Relaxed surfaces of ZnTa2O6 (Pbcn)

Miller indices refer to the conventional cell with roughly a = 4.7 Å, b = 17.1 Å, c = 5.1 Å. A slab's termination, or an adsorbate's site, needn't be the most stable one. Unless it was free, the lattice is the bulk crystal's, which may come from another functional.

A (131) slab with CO added as an adsorbate (CO73Ta24Zn12), relaxed in r2SCAN with the first 34 atoms held:
110
Lattice="6.9101 0 0 2.7078 19.9985 0 0 0 23.4226" pbc="T T F"
O 3.494 4.142 6.082
O 6.959 10.959 6.324
O 5.789 1.887 6.402
O 4.259 11.021 6.405
O 3.098 17.522 6.373
Zn 3.995 2.376 6.494
O 1.048 3.727 6.682
O 2.417 1.3 6.844
O 2.094 8.902 6.755
O 7.318 17.17 6.763
O 5.088 15.464 6.913
O 6.889 13.498 7.14
Ta 0.502 2.025 7.227
Ta 2.39 5.105 7.185
O 3.928 6.498 7.241
O 5.922 8.44 7.23
Zn 3.946 9.254 7.191
Ta 5.54 11.987 7.27
Zn 8.563 18.624 7.345
O 7.596 6.242 7.358
O 2.072 15.014 7.366
Ta 6.964 15.524 7.426
Ta 7.54 9.632 7.514
Ta 3.537 16.316 7.614
O 3.211 19.974 7.617
Ta 5.736 6.547 7.838
Zn 1.901 13.042 7.884
Ta 5.083 19.597 8.019
O 7.041 19.735 8.136
O 4.118 13.029 8.278
O 5.609 4.643 8.364
O 1.813 11.147 8.44
O 4.919 17.76 8.374
O 6.011 10.906 8.695
O 2.681 4.383 8.846
O 9.249 17.407 8.979
O 0.343 2.428 9.059
O 3.7 9.147 9.286
O 6.882 15.672 9.284
O 7.862 8.992 9.417
O 4.701 2.182 9.532
O 5.621 7.081 9.649
O 4.107 15.464 9.599
O 2.402 0.307 9.733
O 1.943 13.667 9.922
Ta 5.842 3.725 9.97
Ta 2.336 10.341 10.121
Ta 4.027 13.684 10.124
Ta 4.474 0.419 10.154
Zn 5.501 16.96 10.199
Zn 7.648 7.323 10.348
O 2.684 6.625 10.366
O 5.926 13.375 10.415
O 9.001 19.894 10.377
O 7.404 4.846 10.495
O 3.727 11.579 10.542
O 7.012 18.324 10.549
Zn 5.665 10.894 10.572
Zn 0.894 1.257 10.717
Ta 2.38 4.536 10.812
Ta 4.077 7.871 10.79
Ta 8.831 17.799 10.765
Ta 7.471 14.491 10.947
O 4.468 4.56 11.001
O 7.701 11.128 11.248
O 3.996 17.926 11.181
O 2.302 2.758 11.336
O 8.61 16.044 11.411
O 5.46 9.215 11.502
O 6.437 2.559 11.642
O 2.714 9.057 11.636
O 4.061 0.812 11.945
O 6.049 15.779 11.877
O 3.751 13.771 12.084
O 7.305 7.31 12.227
O 1.478 0.477 12.542
O 4.591 7.074 12.492
O 7.731 13.579 12.548
O 2.288 5.192 12.649
O 8.977 18.485 12.791
Ta 4.027 18.639 12.892
Zn 4.507 5.179 13.038
Ta 7.573 11.671 13.052
Ta 2.868 1.911 13.305
O 5.887 18.242 13.296
Ta 5.777 8.59 13.407
Ta 6.353 2.698 13.498
O 5.742 11.984 13.49
O 4.335 3.209 13.561
Zn 7.456 19.596 13.574
Ta 0.87 6.235 13.653
Zn 2.467 8.973 13.716
O 7.394 9.774 13.68
O 2.454 11.714 13.717
Ta 5.864 16.189 13.7
O 6.43 4.724 13.785
Ta 3.978 13.117 13.809
O 1.318 2.759 14.015
O 3.968 16.937 14.069
O 5.996 1.053 14.164
O 4.322 9.338 14.182
O 5.326 14.491 14.296
Zn 2.353 15.925 14.351
O 3.303 0.695 14.54
O 2.149 7.21 14.515
O 7.471 16.365 14.544
O 6.361 7.266 14.6
O 2.82 14.156 14.769
C 4.309 11.889 15.929
O 4.444 11.327 16.889

A (131) slab with CO added as an adsorbate (CO73Ta24Zn12), relaxed in r2SCAN with the first 34 atoms held:
110
Lattice="6.9101 0 0 2.7078 19.9985 0 0 0 23.4226" pbc="T T F"
O 3.494 4.142 6.082
O 6.959 10.959 6.324
O 5.789 1.887 6.402
O 4.259 11.021 6.405
O 3.098 17.522 6.373
Zn 3.995 2.376 6.494
O 1.048 3.727 6.682
O 2.417 1.3 6.844
O 2.094 8.902 6.755
O 7.318 17.17 6.763
O 5.088 15.464 6.913
O 6.889 13.498 7.14
Ta 0.502 2.025 7.227
Ta 2.39 5.105 7.185
O 3.928 6.498 7.241
O 5.922 8.44 7.23
Zn 3.946 9.254 7.191
Ta 5.54 11.987 7.27
Zn 8.563 18.624 7.345
O 7.596 6.242 7.358
O 2.072 15.014 7.366
Ta 6.964 15.524 7.426
Ta 7.54 9.632 7.514
Ta 3.537 16.316 7.614
O 3.211 19.974 7.617
Ta 5.736 6.547 7.838
Zn 1.901 13.042 7.884
Ta 5.083 19.597 8.019
O 7.041 19.735 8.136
O 4.118 13.029 8.278
O 5.609 4.643 8.364
O 1.813 11.147 8.44
O 4.919 17.76 8.374
O 6.011 10.906 8.695
O 2.675 4.394 8.851
O 9.251 17.408 8.977
O 0.338 2.424 9.058
O 3.699 9.16 9.29
O 6.88 15.663 9.283
O 7.86 9 9.424
O 4.693 2.177 9.527
O 5.616 7.083 9.648
O 4.108 15.465 9.589
O 2.4 0.303 9.734
O 1.94 13.66 9.922
Ta 5.838 3.721 9.967
Ta 2.339 10.347 10.125
Ta 4.029 13.686 10.108
Ta 4.472 0.418 10.155
Zn 5.506 16.965 10.198
O 2.676 6.632 10.382
Zn 7.637 7.356 10.402
O 5.914 13.38 10.43
O 9 19.89 10.375
O 7.397 4.83 10.5
O 7.014 18.321 10.547
Zn 5.668 10.875 10.572
O 3.731 11.59 10.561
Zn 0.893 1.251 10.719
Ta 2.369 4.54 10.824
Ta 4.08 7.868 10.799
Ta 8.834 17.801 10.765
O 4.461 4.552 10.997
Ta 7.476 14.495 10.952
O 3.998 17.911 11.19
O 2.287 2.758 11.34
O 7.696 11.137 11.269
O 8.614 16.038 11.393
O 5.478 9.201 11.501
O 6.423 2.539 11.631
O 2.718 9.069 11.634
O 4.051 0.803 11.946
O 6.062 15.789 11.865
O 3.72 13.833 12.077
O 7.297 7.262 12.268
O 1.469 0.454 12.545
O 4.591 7.072 12.489
O 7.716 13.576 12.56
O 2.297 5.191 12.665
O 8.975 18.479 12.787
Ta 4.021 18.614 12.904
Zn 4.535 5.17 13.013
Ta 7.575 11.673 13.075
Ta 2.848 1.89 13.306
O 5.894 18.237 13.309
Ta 5.813 8.555 13.411
Ta 6.329 2.69 13.484
O 4.309 3.184 13.56
O 5.721 11.981 13.555
Zn 7.452 19.591 13.581
O 6.39 4.711 13.744
Ta 0.919 6.223 13.734
Zn 2.505 9.059 13.706
O 7.396 9.782 13.68
O 2.483 11.696 13.676
Ta 4.012 13.107 13.733
Ta 5.898 16.189 13.695
O 1.296 2.748 14.02
O 3.98 16.91 14.076
O 5.98 1.047 14.167
O 4.367 9.329 14.162
O 5.348 14.488 14.24
Zn 2.404 15.83 14.421
O 2.188 7.307 14.481
O 7.521 16.323 14.524
O 3.285 0.685 14.551
O 6.387 7.248 14.642
O 2.901 14.062 14.836
C 1.586 4.967 15.791
O 1.95 4.537 16.761

A (131) slab with CO added as an adsorbate (CO73Ta24Zn12), relaxed in r2SCAN with the first 34 atoms held:
110
Lattice="6.9101 0 0 2.7078 19.9985 0 0 0 23.4226" pbc="T T F"
O 3.494 4.142 6.082
O 6.959 10.959 6.324
O 5.789 1.887 6.402
O 4.259 11.021 6.405
O 3.098 17.522 6.373
Zn 3.995 2.376 6.494
O 1.048 3.727 6.682
O 2.417 1.3 6.844
O 2.094 8.902 6.755
O 7.318 17.17 6.763
O 5.088 15.464 6.913
O 6.889 13.498 7.14
Ta 0.502 2.025 7.227
Ta 2.39 5.105 7.185
O 3.928 6.498 7.241
O 5.922 8.44 7.23
Zn 3.946 9.254 7.191
Ta 5.54 11.987 7.27
Zn 8.563 18.624 7.345
O 7.596 6.242 7.358
O 2.072 15.014 7.366
Ta 6.964 15.524 7.426
Ta 7.54 9.632 7.514
Ta 3.537 16.316 7.614
O 3.211 19.974 7.617
Ta 5.736 6.547 7.838
Zn 1.901 13.042 7.884
Ta 5.083 19.597 8.019
O 7.041 19.735 8.136
O 4.118 13.029 8.278
O 5.609 4.643 8.364
O 1.813 11.147 8.44
O 4.919 17.76 8.374
O 6.011 10.906 8.695
O 2.683 4.381 8.843
O 9.254 17.408 8.981
O 0.346 2.425 9.059
O 3.697 9.158 9.286
O 6.873 15.664 9.283
O 7.858 8.998 9.419
O 4.703 2.172 9.534
O 5.619 7.084 9.646
O 4.106 15.467 9.591
O 2.405 0.3 9.733
O 1.936 13.661 9.919
Ta 5.836 3.716 9.965
Ta 2.333 10.344 10.127
Ta 4.023 13.691 10.106
Ta 4.482 0.399 10.155
Zn 5.489 16.999 10.225
Zn 7.646 7.326 10.348
O 2.68 6.626 10.361
O 5.909 13.37 10.427
O 9.011 19.893 10.372
O 7.401 4.84 10.494
Zn 5.662 10.895 10.573
O 3.721 11.588 10.56
O 7.029 18.327 10.561
Zn 0.899 1.241 10.718
Ta 2.375 4.536 10.809
Ta 4.073 7.873 10.791
Ta 8.867 17.794 10.779
Ta 7.468 14.497 10.942
O 4.466 4.556 10.997
O 3.979 17.914 11.236
O 2.303 2.756 11.331
O 7.691 11.127 11.265
O 8.612 16.032 11.397
O 5.456 9.216 11.5
O 6.44 2.554 11.64
O 2.708 9.055 11.632
O 4.071 0.81 11.948
O 6.055 15.788 11.854
O 3.716 13.828 12.075
O 7.304 7.311 12.226
O 1.495 0.463 12.53
O 4.591 7.07 12.482
O 2.287 5.188 12.645
O 7.703 13.569 12.551
O 8.953 18.489 12.802
Zn 4.503 5.18 13.029
Ta 4.002 18.643 12.989
Ta 7.575 11.668 13.069
Ta 2.871 1.913 13.286
Ta 5.774 8.587 13.408
O 5.871 18.235 13.358
Ta 6.349 2.703 13.491
O 4.332 3.212 13.548
O 5.713 11.951 13.543
Zn 7.444 19.59 13.562
Ta 0.869 6.235 13.652
Zn 2.458 8.979 13.73
O 7.392 9.774 13.688
O 2.477 11.693 13.663
Ta 4.012 13.088 13.726
Ta 5.88 16.164 13.686
O 6.433 4.717 13.784
O 1.317 2.744 14.008
O 3.966 16.841 14.049
O 5.99 1.062 14.183
O 4.311 9.314 14.171
O 5.361 14.455 14.232
Zn 2.376 15.786 14.394
O 3.308 0.715 14.548
O 2.147 7.206 14.513
O 7.505 16.306 14.521
O 6.355 7.256 14.596
O 2.909 14.036 14.841
C 3.701 19.484 15.274
O 3.605 19.754 16.359

A (131) slab with CO added as an adsorbate (CO73Ta24Zn12), relaxed in r2SCAN with the first 34 atoms held:
110
Lattice="6.9101 0 0 2.7078 19.9985 0 0 0 23.4226" pbc="T T F"
O 3.494 4.142 6.082
O 6.959 10.959 6.324
O 5.789 1.887 6.402
O 4.259 11.021 6.405
O 3.098 17.522 6.373
Zn 3.995 2.376 6.494
O 1.048 3.727 6.682
O 2.417 1.3 6.844
O 2.094 8.902 6.755
O 7.318 17.17 6.763
O 5.088 15.464 6.913
O 6.889 13.498 7.14
Ta 0.502 2.025 7.227
Ta 2.39 5.105 7.185
O 3.928 6.498 7.241
O 5.922 8.44 7.23
Zn 3.946 9.254 7.191
Ta 5.54 11.987 7.27
Zn 8.563 18.624 7.345
O 7.596 6.242 7.358
O 2.072 15.014 7.366
Ta 6.964 15.524 7.426
Ta 7.54 9.632 7.514
Ta 3.537 16.316 7.614
O 3.211 19.974 7.617
Ta 5.736 6.547 7.838
Zn 1.901 13.042 7.884
Ta 5.083 19.597 8.019
O 7.041 19.735 8.136
O 4.118 13.029 8.278
O 5.609 4.643 8.364
O 1.813 11.147 8.44
O 4.919 17.76 8.374
O 6.011 10.906 8.695
O 2.68 4.382 8.844
O 9.25 17.409 8.98
O 0.343 2.424 9.059
O 3.692 9.165 9.293
O 6.876 15.662 9.284
O 7.858 9.005 9.422
O 4.702 2.177 9.534
O 5.623 7.085 9.646
O 4.107 15.47 9.581
O 2.403 0.302 9.735
O 1.934 13.662 9.914
Ta 5.848 3.724 9.969
Ta 2.314 10.365 10.147
Ta 4.025 13.691 10.096
Ta 4.476 0.417 10.155
Zn 5.507 16.966 10.198
Zn 7.656 7.332 10.347
O 2.686 6.625 10.362
O 5.908 13.376 10.429
O 9.004 19.889 10.379
O 7.405 4.839 10.497
Zn 5.681 10.909 10.589
O 3.722 11.6 10.563
O 7.015 18.319 10.553
Zn 0.898 1.246 10.73
Ta 2.385 4.531 10.815
Ta 4.073 7.885 10.779
Ta 8.836 17.799 10.769
Ta 7.472 14.49 10.946
O 4.47 4.553 11
O 4.002 17.906 11.195
O 2.3 2.75 11.335
O 7.705 11.135 11.287
O 8.605 16.037 11.393
O 5.456 9.22 11.503
O 6.439 2.548 11.64
O 2.705 9.058 11.635
O 4.062 0.8 11.947
O 6.054 15.777 11.867
O 3.693 13.892 12.051
O 7.308 7.318 12.225
O 4.59 7.076 12.482
O 1.49 0.44 12.552
O 2.29 5.188 12.646
O 7.706 13.571 12.557
O 8.98 18.472 12.795
Ta 4.029 18.603 12.912
Zn 4.512 5.179 13.033
Ta 7.568 11.68 13.125
Ta 2.87 1.897 13.308
O 5.893 18.212 13.338
Ta 5.765 8.582 13.407
O 5.648 11.941 13.422
Ta 6.35 2.691 13.496
O 4.333 3.201 13.557
Ta 0.87 6.236 13.647
O 2.548 11.658 13.565
Zn 7.457 19.583 13.581
Zn 2.467 8.972 13.708
O 7.381 9.795 13.715
Ta 3.981 13.079 13.664
Ta 5.887 16.152 13.699
O 6.431 4.72 13.775
O 1.317 2.745 14.008
O 3.972 16.879 14.07
O 5.997 1.044 14.158
O 4.313 9.305 14.19
O 5.334 14.445 14.248
Zn 2.405 15.793 14.398
O 3.311 0.69 14.55
O 2.145 7.21 14.51
O 7.513 16.26 14.527
O 6.358 7.259 14.595
O 2.861 14.002 14.817
C 7.516 12.621 15.392
O 7.382 12.972 16.448

A (131) slab with H2O added as an adsorbate (H2O73Ta24Zn12), relaxed in r2SCAN with the first 34 atoms held:
111
Lattice="6.9101 0 0 2.7078 19.9985 0 0 0 23.4226" pbc="T T F"
O 3.494 4.142 6.082
O 6.959 10.959 6.324
O 5.789 1.887 6.402
O 4.259 11.021 6.405
O 3.098 17.522 6.373
Zn 3.995 2.376 6.494
O 1.048 3.727 6.682
O 2.417 1.3 6.844
O 2.094 8.902 6.755
O 7.318 17.17 6.763
O 5.088 15.464 6.913
O 6.889 13.498 7.14
Ta 0.502 2.025 7.227
Ta 2.39 5.105 7.185
O 3.928 6.498 7.241
O 5.922 8.44 7.23
Zn 3.946 9.254 7.191
Ta 5.54 11.987 7.27
Zn 8.563 18.624 7.345
O 7.596 6.242 7.358
O 2.072 15.014 7.366
Ta 6.964 15.524 7.426
Ta 7.54 9.632 7.514
Ta 3.537 16.316 7.614
O 3.211 19.974 7.617
Ta 5.736 6.547 7.838
Zn 1.901 13.042 7.884
Ta 5.083 19.597 8.019
O 7.041 19.735 8.136
O 4.118 13.029 8.278
O 5.609 4.643 8.364
O 1.813 11.147 8.44
O 4.919 17.76 8.374
O 6.011 10.906 8.695
O 2.683 4.38 8.843
O 9.254 17.409 8.981
O 0.345 2.424 9.061
O 3.697 9.155 9.285
O 6.87 15.663 9.282
O 7.859 8.997 9.417
O 4.704 2.166 9.54
O 5.62 7.083 9.646
O 4.106 15.469 9.592
O 2.409 0.3 9.733
O 1.935 13.66 9.916
Ta 5.831 3.708 9.959
Ta 2.332 10.347 10.126
Ta 4.022 13.695 10.106
Ta 4.485 0.384 10.158
Zn 5.478 17.018 10.244
Zn 7.645 7.329 10.345
O 2.681 6.622 10.364
O 5.907 13.365 10.425
O 9.014 19.894 10.363
O 7.398 4.834 10.497
Zn 5.663 10.901 10.574
O 3.721 11.585 10.56
O 7.032 18.332 10.569
Zn 0.899 1.222 10.721
Ta 2.37 4.54 10.804
Ta 4.073 7.877 10.79
Ta 8.886 17.79 10.785
Ta 7.465 14.5 10.935
O 4.466 4.553 10.996
O 2.306 2.758 11.327
O 7.692 11.123 11.262
O 3.96 17.914 11.259
O 8.611 16.029 11.394
O 5.456 9.216 11.5
O 6.438 2.55 11.648
O 2.709 9.055 11.63
O 6.054 15.785 11.847
O 4.093 0.813 11.962
O 3.712 13.823 12.074
O 7.308 7.311 12.223
O 1.521 0.451 12.504
O 4.594 7.07 12.48
O 7.702 13.565 12.545
O 2.288 5.183 12.649
O 8.935 18.509 12.805
Zn 4.483 5.185 13.019
Ta 7.576 11.67 13.064
Ta 3.98 18.636 13.053
Ta 2.859 1.908 13.259
Ta 5.776 8.588 13.407
O 5.862 18.229 13.383
Ta 6.332 2.724 13.489
O 4.322 3.209 13.54
O 5.712 11.935 13.535
Zn 7.416 19.573 13.561
Ta 0.874 6.243 13.651
Zn 2.458 9.002 13.73
O 7.392 9.769 13.687
O 2.477 11.678 13.66
Ta 4.015 13.081 13.724
Ta 5.875 16.152 13.68
O 6.432 4.711 13.782
O 1.303 2.732 13.99
O 3.958 16.795 14.006
O 5.991 1.079 14.246
O 4.315 9.313 14.174
O 5.368 14.435 14.225
Zn 2.37 15.77 14.41
O 2.152 7.216 14.502
O 7.5 16.291 14.516
O 3.283 0.732 14.566
O 6.356 7.251 14.593
O 2.912 14.017 14.847
H 0.208 0.202 14.885
O 3.643 19.502 15.022
H 4.486 19.992 15.194

A (131) slab with H2O added as an adsorbate (H2O73Ta24Zn12), relaxed in r2SCAN with the first 34 atoms held:
111
Lattice="6.9101 0 0 2.7078 19.9985 0 0 0 23.4226" pbc="T T F"
O 3.494 4.142 6.082
O 6.959 10.959 6.324
O 5.789 1.887 6.402
O 4.259 11.021 6.405
O 3.098 17.522 6.373
Zn 3.995 2.376 6.494
O 1.048 3.727 6.682
O 2.417 1.3 6.844
O 2.094 8.902 6.755
O 7.318 17.17 6.763
O 5.088 15.464 6.913
O 6.889 13.498 7.14
Ta 0.502 2.025 7.227
Ta 2.39 5.105 7.185
O 3.928 6.498 7.241
O 5.922 8.44 7.23
Zn 3.946 9.254 7.191
Ta 5.54 11.987 7.27
Zn 8.563 18.624 7.345
O 7.596 6.242 7.358
O 2.072 15.014 7.366
Ta 6.964 15.524 7.426
Ta 7.54 9.632 7.514
Ta 3.537 16.316 7.614
O 3.211 19.974 7.617
Ta 5.736 6.547 7.838
Zn 1.901 13.042 7.884
Ta 5.083 19.597 8.019
O 7.041 19.735 8.136
O 4.118 13.029 8.278
O 5.609 4.643 8.364
O 1.813 11.147 8.44
O 4.919 17.76 8.374
O 6.011 10.906 8.695
O 2.68 4.38 8.844
O 9.249 17.408 8.983
O 0.342 2.421 9.059
O 3.684 9.168 9.295
O 6.871 15.675 9.28
O 7.856 9.014 9.426
O 4.703 2.174 9.536
O 5.625 7.085 9.644
O 4.105 15.471 9.582
O 2.403 0.299 9.736
O 1.942 13.667 9.899
Ta 5.849 3.724 9.968
Ta 4.029 13.685 10.087
Ta 4.477 0.415 10.156
Ta 2.284 10.392 10.174
Zn 5.505 16.963 10.195
Zn 7.659 7.343 10.348
O 2.685 6.622 10.362
O 5.908 13.381 10.41
O 9.004 19.884 10.385
O 7.405 4.83 10.498
Zn 5.702 10.915 10.602
O 3.723 11.603 10.569
O 7.014 18.315 10.559
Zn 0.899 1.248 10.728
Ta 2.386 4.533 10.816
Ta 4.066 7.903 10.76
Ta 8.836 17.797 10.77
Ta 7.479 14.486 10.932
O 4.47 4.549 11
O 4.005 17.903 11.201
O 2.304 2.748 11.335
O 7.719 11.147 11.314
O 8.601 16.038 11.402
O 5.456 9.217 11.499
O 6.438 2.542 11.64
O 2.701 9.062 11.637
O 4.063 0.793 11.949
O 6.045 15.762 11.879
O 3.702 13.898 12.06
O 7.311 7.307 12.222
O 1.492 0.433 12.548
O 4.583 7.08 12.477
O 7.706 13.546 12.501
O 2.291 5.182 12.647
O 8.985 18.466 12.81
Ta 4.03 18.603 12.914
Zn 4.508 5.185 13.029
Ta 7.552 11.677 13.211
Ta 2.871 1.899 13.304
Ta 5.746 8.568 13.403
O 5.605 11.933 13.373
O 5.894 18.188 13.361
Ta 6.348 2.69 13.495
O 4.331 3.199 13.556
Ta 0.866 6.229 13.647
O 2.56 11.672 13.579
Ta 3.984 13.053 13.647
Zn 7.46 19.587 13.586
Zn 2.464 8.948 13.703
O 7.369 9.789 13.705
Ta 5.878 16.14 13.7
O 6.427 4.715 13.775
O 1.316 2.741 14.005
O 3.97 16.861 14.067
O 5.999 1.044 14.164
O 4.303 9.302 14.19
O 5.326 14.42 14.304
Zn 2.413 15.798 14.38
O 3.309 0.684 14.543
O 2.142 7.198 14.515
O 7.507 16.207 14.526
O 6.353 7.252 14.592
O 2.819 13.986 14.836
H 6.827 13.41 15.041
O 7.552 12.749 15.062
H 8.453 13.279 15.091

A (131) slab with H2O added as an adsorbate (H2O73Ta24Zn12), relaxed in r2SCAN with the first 34 atoms held:
111
Lattice="6.9101 0 0 2.7078 19.9985 0 0 0 23.4226" pbc="T T F"
O 3.494 4.142 6.082
O 6.959 10.959 6.324
O 5.789 1.887 6.402
O 4.259 11.021 6.405
O 3.098 17.522 6.373
Zn 3.995 2.376 6.494
O 1.048 3.727 6.682
O 2.417 1.3 6.844
O 2.094 8.902 6.755
O 7.318 17.17 6.763
O 5.088 15.464 6.913
O 6.889 13.498 7.14
Ta 0.502 2.025 7.227
Ta 2.39 5.105 7.185
O 3.928 6.498 7.241
O 5.922 8.44 7.23
Zn 3.946 9.254 7.191
Ta 5.54 11.987 7.27
Zn 8.563 18.624 7.345
O 7.596 6.242 7.358
O 2.072 15.014 7.366
Ta 6.964 15.524 7.426
Ta 7.54 9.632 7.514
Ta 3.537 16.316 7.614
O 3.211 19.974 7.617
Ta 5.736 6.547 7.838
Zn 1.901 13.042 7.884
Ta 5.083 19.597 8.019
O 7.041 19.735 8.136
O 4.118 13.029 8.278
O 5.609 4.643 8.364
O 1.813 11.147 8.44
O 4.919 17.76 8.374
O 6.011 10.906 8.695
O 2.683 4.384 8.846
O 9.25 17.412 8.978
O 0.344 2.429 9.06
O 3.706 9.134 9.284
O 6.88 15.678 9.283
O 7.869 8.98 9.409
O 4.701 2.183 9.536
O 4.103 15.466 9.602
O 2.401 0.308 9.733
O 5.622 7.078 9.651
O 1.939 13.668 9.914
Ta 5.845 3.723 9.97
Ta 2.342 10.336 10.108
Ta 4.022 13.687 10.138
Ta 4.475 0.416 10.157
Zn 5.498 16.962 10.2
Zn 7.653 7.315 10.343
O 2.688 6.624 10.371
O 5.926 13.376 10.407
O 9.002 19.898 10.377
O 7.408 4.848 10.493
O 3.725 11.575 10.528
Zn 5.655 10.909 10.578
O 7.013 18.328 10.55
Zn 0.896 1.25 10.727
Ta 2.384 4.533 10.813
Ta 4.083 7.868 10.791
Ta 8.834 17.799 10.767
Ta 7.469 14.495 10.937
O 4.472 4.564 11.004
O 7.698 11.119 11.202
O 3.996 17.925 11.186
O 2.303 2.758 11.337
O 8.612 16.044 11.403
O 5.456 9.218 11.506
O 6.442 2.563 11.642
O 2.719 9.056 11.635
O 4.063 0.812 11.948
O 6.05 15.781 11.867
O 3.745 13.746 12.085
O 7.297 7.315 12.223
O 4.585 7.089 12.509
O 7.733 13.585 12.542
O 1.485 0.467 12.552
O 2.289 5.196 12.65
O 8.975 18.486 12.791
Ta 4.026 18.626 12.901
Zn 4.518 5.183 13.039
Ta 7.564 11.675 12.994
Ta 2.874 1.906 13.31
O 5.886 18.237 13.311
Ta 5.786 8.598 13.408
O 5.724 11.958 13.357
Ta 6.356 2.701 13.499
O 4.338 3.213 13.562
Ta 0.882 6.244 13.645
O 2.443 11.689 13.643
Zn 7.457 19.588 13.579
Zn 2.475 9.003 13.686
O 7.384 9.771 13.662
Ta 5.871 16.173 13.695
O 6.438 4.736 13.784
Ta 3.993 13.083 13.826
O 1.322 2.759 14.014
O 3.967 16.912 14.063
O 5.999 1.056 14.16
O 4.341 9.384 14.233
O 5.339 14.47 14.268
Zn 2.367 15.868 14.372
O 2.154 7.242 14.493
O 7.486 16.34 14.528
O 3.313 0.699 14.551
O 6.366 7.28 14.598
O 2.838 14.103 14.813
H 4.408 10.807 15.176
O 4.354 11.722 15.572
H 3.608 11.709 16.181

A (131) slab with H2O added as an adsorbate (H2O73Ta24Zn12), relaxed in r2SCAN with the first 34 atoms held:
111
Lattice="6.9101 0 0 2.7078 19.9985 0 0 0 23.4226" pbc="T T F"
O 3.494 4.142 6.082
O 6.959 10.959 6.324
O 5.789 1.887 6.402
O 4.259 11.021 6.405
O 3.098 17.522 6.373
Zn 3.995 2.376 6.494
O 1.048 3.727 6.682
O 2.417 1.3 6.844
O 2.094 8.902 6.755
O 7.318 17.17 6.763
O 5.088 15.464 6.913
O 6.889 13.498 7.14
Ta 0.502 2.025 7.227
Ta 2.39 5.105 7.185
O 3.928 6.498 7.241
O 5.922 8.44 7.23
Zn 3.946 9.254 7.191
Ta 5.54 11.987 7.27
Zn 8.563 18.624 7.345
O 7.596 6.242 7.358
O 2.072 15.014 7.366
Ta 6.964 15.524 7.426
Ta 7.54 9.632 7.514
Ta 3.537 16.316 7.614
O 3.211 19.974 7.617
Ta 5.736 6.547 7.838
Zn 1.901 13.042 7.884
Ta 5.083 19.597 8.019
O 7.041 19.735 8.136
O 4.118 13.029 8.278
O 5.609 4.643 8.364
O 1.813 11.147 8.44
O 4.919 17.76 8.374
O 6.011 10.906 8.695
O 2.679 4.378 8.843
O 9.243 17.406 8.984
O 0.34 2.419 9.06
O 3.686 9.166 9.288
O 6.873 15.673 9.283
O 7.861 9.021 9.427
O 4.703 2.174 9.538
O 5.634 7.081 9.643
O 4.104 15.472 9.58
O 2.402 0.3 9.735
O 1.943 13.675 9.902
Ta 5.851 3.73 9.969
Ta 4.029 13.679 10.073
Ta 4.473 0.42 10.155
Ta 2.257 10.418 10.197
Zn 5.498 16.957 10.191
Zn 7.672 7.353 10.346
O 2.691 6.62 10.364
O 5.907 13.387 10.417
O 8.999 19.878 10.388
O 7.406 4.826 10.5
Zn 5.737 10.951 10.631
O 3.725 11.615 10.57
O 7.003 18.311 10.562
Zn 0.899 1.257 10.724
Ta 4.073 7.925 10.736
Ta 2.39 4.544 10.815
Ta 8.823 17.797 10.765
Ta 7.482 14.478 10.942
O 4.473 4.549 11.002
O 3.994 17.904 11.204
O 2.308 2.752 11.338
O 7.742 11.171 11.315
O 8.59 16.042 11.419
O 5.464 9.221 11.481
O 6.436 2.541 11.642
O 2.705 9.07 11.636
O 4.06 0.79 11.95
O 6.03 15.757 11.889
O 3.693 13.924 12.05
O 7.317 7.309 12.22
O 1.484 0.436 12.542
O 4.588 7.092 12.473
O 7.707 13.555 12.521
O 2.29 5.184 12.649
O 8.969 18.469 12.82
Ta 4.009 18.612 12.912
Zn 4.507 5.203 13.025
O 5.572 11.928 13.19
Ta 2.867 1.911 13.298
Ta 7.594 11.704 13.308
Ta 5.754 8.573 13.382
O 5.868 18.169 13.378
Ta 6.344 2.697 13.495
O 4.328 3.205 13.554
Ta 0.863 6.233 13.65
O 2.604 11.708 13.585
Ta 4.062 13.021 13.572
Zn 7.453 19.601 13.587
Zn 2.487 8.915 13.679
O 7.374 9.799 13.682
Ta 5.845 16.14 13.698
O 6.424 4.72 13.776
O 1.314 2.746 14.005
O 3.934 16.856 14.058
O 5.998 1.052 14.17
O 4.315 9.321 14.17
O 5.238 14.418 14.317
Zn 2.369 15.827 14.34
O 3.303 0.684 14.53
O 2.149 7.192 14.519
O 7.465 16.178 14.538
O 6.359 7.264 14.587
O 2.805 14.005 14.888
O 7.45 12.564 15.059
H 1.97 13.508 15.08
H 6.734 13.203 15.188
